Relaxed structures: P4/mmm FePt(001) on P-43m Cu3TaS4(100)

8 cells of FePt(001) on 2 of Cu3TaS4(100), with [1-10] along [011]; the film is strained by −0.1% and −0.1% in the plane and +0.1% along its normal. The learned potential PET-MAD placed the film on the substrate, for up to three pairs of terminations. DFT then relaxed up to 6 Å on each side of the interface, with the rest of the substrate held and the rest of the film rigid, and the same atoms of each slab alone.

The interface (24 Cu, 32 Fe, 32 Pt, 32 S and 8 Ta atoms), relaxed in r2SCAN+rVV10:
128
Lattice="5.4481 5.4481 0 -5.4481 5.4481 0 0 0 48" pbc="T T F"
Cu 2.723 2.725 6.762
S 1.382 1.383 7.926
S -1.34 4.108 7.921
S 1.344 6.791 7.917
S -1.38 9.514 7.923
Ta -2.722 2.724 9.104
Ta 2.726 2.725 9.295
Cu 0.003 2.796 9.255
Cu 2.644 5.447 9.255
Cu -2.652 5.451 9.253
Cu 0 8.092 9.256
S 4.034 6.858 10.499
S 1.412 9.481 10.5
S 1.392 4.053 10.614
S -1.396 6.84 10.615
Cu 2.724 8.171 11.907
Cu 2.723 2.724 11.985
S 1.391 1.391 13.333
S -1.391 4.057 13.333
S 4.057 4.057 13.333
S 1.391 6.839 13.333
Ta -2.724 2.724 14.667
Cu 0 2.724 14.667
Ta 2.724 2.724 14.667
Cu -2.724 5.448 14.667
Cu 2.724 5.448 14.667
Cu 0 8.172 14.667
S -1.391 1.391 16
S -4.057 4.057 16
S 1.391 4.057 16
S -1.391 6.839 16
Cu -2.724 2.724 17.391
Cu 2.724 2.724 17.391
S 1.391 1.391 18.781
S -1.391 4.057 18.781
S 4.057 4.057 18.781
S 1.391 6.839 18.781
Ta -2.724 2.724 20.115
Cu 0 2.724 20.115
Ta 2.724 2.724 20.115
Cu -2.724 5.448 20.115
Cu 2.724 5.448 20.115
Cu 0 8.172 20.115
S -1.391 1.391 21.448
S -4.057 4.057 21.448
S 1.391 4.057 21.448
S -1.391 6.839 21.448
Cu 2.776 2.775 22.805
Cu -2.714 2.735 22.885
S 4.064 4.068 24.135
S -3.983 6.907 24.079
S -1.405 4.043 24.21
S 1.426 6.877 24.318
Cu -0.025 2.648 25.254
Cu -2.799 5.42 25.262
Cu 2.892 5.513 25.341
Cu 0.069 8.352 25.336
Ta 2.735 2.735 25.602
Ta -2.688 2.752 25.896
S -1.04 1.158 26.657
S -4.283 4.398 26.669
Cu 0.975 6.434 26.826
S 1.168 3.914 26.92
S -1.539 6.62 26.926
Fe 2.541 2.556 28.348
Fe -0.396 2.599 28.427
Fe -2.862 5.077 28.434
Fe 5.113 5.123 28.426
Fe 2.432 7.912 28.422
Fe -0.322 5.138 28.531
Fe 2.509 5.207 28.453
Fe -0.261 7.971 28.456
Pt 1.102 1.121 30.08
Pt -1.639 3.825 30.34
Pt 1.096 3.824 30.328
Pt 3.814 3.831 30.264
Pt -1.641 6.561 30.332
Pt 1.086 6.551 30.298
Pt 3.816 6.558 30.283
Pt 1.092 9.283 30.29
Fe -0.24 2.423 32.13
Fe 2.436 2.455 32.136
Fe -3.042 5.225 32.132
Fe 2.479 5.182 32.146
Fe 5.202 5.223 32.114
Fe -0.284 7.945 32.148
Fe -0.274 5.189 32.156
Fe 2.456 7.919 32.155
Pt 1.093 1.11 33.99
Pt -1.631 3.834 33.99
Pt 1.093 3.834 33.99
Pt 3.817 3.834 33.99
Pt -1.631 6.558 33.99
Pt 1.093 6.558 33.99
Pt 3.817 6.558 33.99
Pt 1.093 9.282 33.99
Fe -0.269 2.472 35.847
Fe 2.455 2.472 35.847
Fe -2.993 5.196 35.847
Fe -0.269 5.196 35.847
Fe 2.455 5.196 35.847
Fe 5.179 5.196 35.847
Fe -0.269 7.92 35.847
Fe 2.455 7.92 35.847
Pt 1.093 1.11 37.704
Pt -1.631 3.834 37.704
Pt 1.093 3.834 37.704
Pt 3.817 3.834 37.704
Pt -1.631 6.558 37.704
Pt 1.093 6.558 37.704
Pt 3.817 6.558 37.704
Pt 1.093 9.282 37.704
Fe -0.269 2.472 39.561
Fe 2.455 2.472 39.561
Fe -2.993 5.196 39.561
Fe -0.269 5.196 39.561
Fe 2.455 5.196 39.561
Fe 5.179 5.196 39.561
Fe -0.269 7.92 39.561
Fe 2.455 7.92 39.561
Pt 1.093 1.11 41.418
Pt -1.631 3.834 41.418
Pt 1.093 3.834 41.418
Pt 3.817 3.834 41.418
Pt -1.631 6.558 41.418
Pt 1.093 6.558 41.418
Pt 3.817 6.558 41.418
Pt 1.093 9.282 41.418

The slab of P-43m Cu3TaS4(100) alone (24 Cu, 32 S and 8 Ta atoms), relaxed in r2SCAN+rVV10:
64
Lattice="5.4481 5.4481 0 -5.4481 5.4481 0 0 0 33.6" pbc="T T F"
Cu 2.723 2.725 6.749
S 1.382 1.383 7.913
S -1.34 4.108 7.908
S 1.344 6.791 7.904
S -1.38 9.514 7.91
Ta -2.722 2.724 9.091
Cu 0.003 2.796 9.242
Cu 2.644 5.447 9.242
Cu -2.652 5.451 9.24
Cu 0 8.092 9.243
Ta 2.726 2.725 9.282
S 4.034 6.858 10.486
S 1.412 9.481 10.487
S 1.392 4.053 10.602
S -1.396 6.84 10.602
Cu 2.724 8.171 11.894
Cu 2.723 2.724 11.972
S 1.391 1.391 13.32
S -1.391 4.057 13.32
S 4.057 4.057 13.32
S 1.391 6.839 13.32
Ta -2.724 2.724 14.654
Cu 0 2.724 14.654
Ta 2.724 2.724 14.654
Cu -2.724 5.448 14.654
Cu 2.724 5.448 14.654
Cu 0 8.172 14.654
S -1.391 1.391 15.987
S -4.057 4.057 15.987
S 1.391 4.057 15.987
S -1.391 6.839 15.987
Cu -2.724 2.724 17.378
Cu 2.724 2.724 17.378
S 1.391 1.391 18.768
S -1.391 4.057 18.768
S 4.057 4.057 18.768
S 1.391 6.839 18.768
Ta -2.724 2.724 20.102
Cu 0 2.724 20.102
Ta 2.724 2.724 20.102
Cu -2.724 5.448 20.102
Cu 2.724 5.448 20.102
Cu 0 8.172 20.102
S -1.391 1.391 21.435
S -4.057 4.057 21.435
S 1.391 4.057 21.435
S -1.391 6.839 21.435
Cu -2.721 2.727 22.81
Cu 2.722 2.723 22.837
S 1.407 1.407 24.208
S -1.401 4.045 24.191
S 4.036 4.038 24.208
S 1.401 6.851 24.184
Cu -0.004 2.674 25.523
Cu -2.771 5.444 25.52
Cu 2.765 5.449 25.52
Cu 0.001 8.218 25.518
Ta 2.722 2.722 25.592
Cu 0.01 5.455 25.58
Ta 2.722 8.171 25.603
S 4.069 6.819 26.839
S 1.373 9.521 26.838
S 1.361 4.08 26.869
S -1.365 6.809 26.866

The strained slab of P4/mmm FePt(001) alone (32 Fe and 32 Pt atoms), relaxed in r2SCAN+rVV10:
64
Lattice="5.4481 5.4481 0 -5.4481 5.4481 0 0 0 26.88" pbc="T T F"
Fe -0.122 2.579 6.957
Fe -2.846 5.303 6.957
Fe -0.122 5.303 6.957
Fe 2.602 5.303 6.957
Fe -2.846 8.027 6.957
Fe -0.122 8.027 6.957
Fe 2.602 8.027 6.957
Fe -0.122 10.751 6.957
Pt -1.484 3.941 8.786
Pt 1.24 3.941 8.786
Pt -4.208 6.665 8.786
Pt -1.484 6.665 8.786
Pt 1.24 6.665 8.786
Pt 3.964 6.665 8.786
Pt -1.484 9.389 8.786
Pt 1.24 9.389 8.786
Fe -0.122 2.579 10.655
Fe -2.846 5.303 10.655
Fe -0.122 5.303 10.655
Fe 2.602 5.303 10.655
Fe -2.846 8.027 10.655
Fe -0.122 8.027 10.655
Fe 2.602 8.027 10.655
Fe -0.122 10.751 10.655
Pt -1.484 3.941 12.511
Pt 1.24 3.941 12.511
Pt -4.208 6.665 12.511
Pt -1.484 6.665 12.511
Pt 1.24 6.665 12.511
Pt 3.964 6.665 12.511
Pt -1.484 9.389 12.511
Pt 1.24 9.389 12.511
Fe -0.122 2.579 14.368
Fe -2.846 5.303 14.368
Fe -0.122 5.303 14.368
Fe 2.602 5.303 14.368
Fe -2.846 8.027 14.368
Fe -0.122 8.027 14.368
Fe 2.602 8.027 14.368
Fe -0.122 10.751 14.368
Pt -1.484 3.941 16.225
Pt 1.24 3.941 16.225
Pt -4.208 6.665 16.225
Pt -1.484 6.665 16.225
Pt 1.24 6.665 16.225
Pt 3.964 6.665 16.225
Pt -1.484 9.389 16.225
Pt 1.24 9.389 16.225
Fe -0.122 2.579 18.082
Fe -2.846 5.303 18.082
Fe -0.122 5.303 18.082
Fe 2.602 5.303 18.082
Fe -2.846 8.027 18.082
Fe -0.122 8.027 18.082
Fe 2.602 8.027 18.082
Fe -0.122 10.751 18.082
Pt -1.484 3.941 19.939
Pt 1.24 3.941 19.939
Pt -4.208 6.665 19.939
Pt -1.484 6.665 19.939
Pt 1.24 6.665 19.939
Pt 3.964 6.665 19.939
Pt -1.484 9.389 19.939
Pt 1.24 9.389 19.939
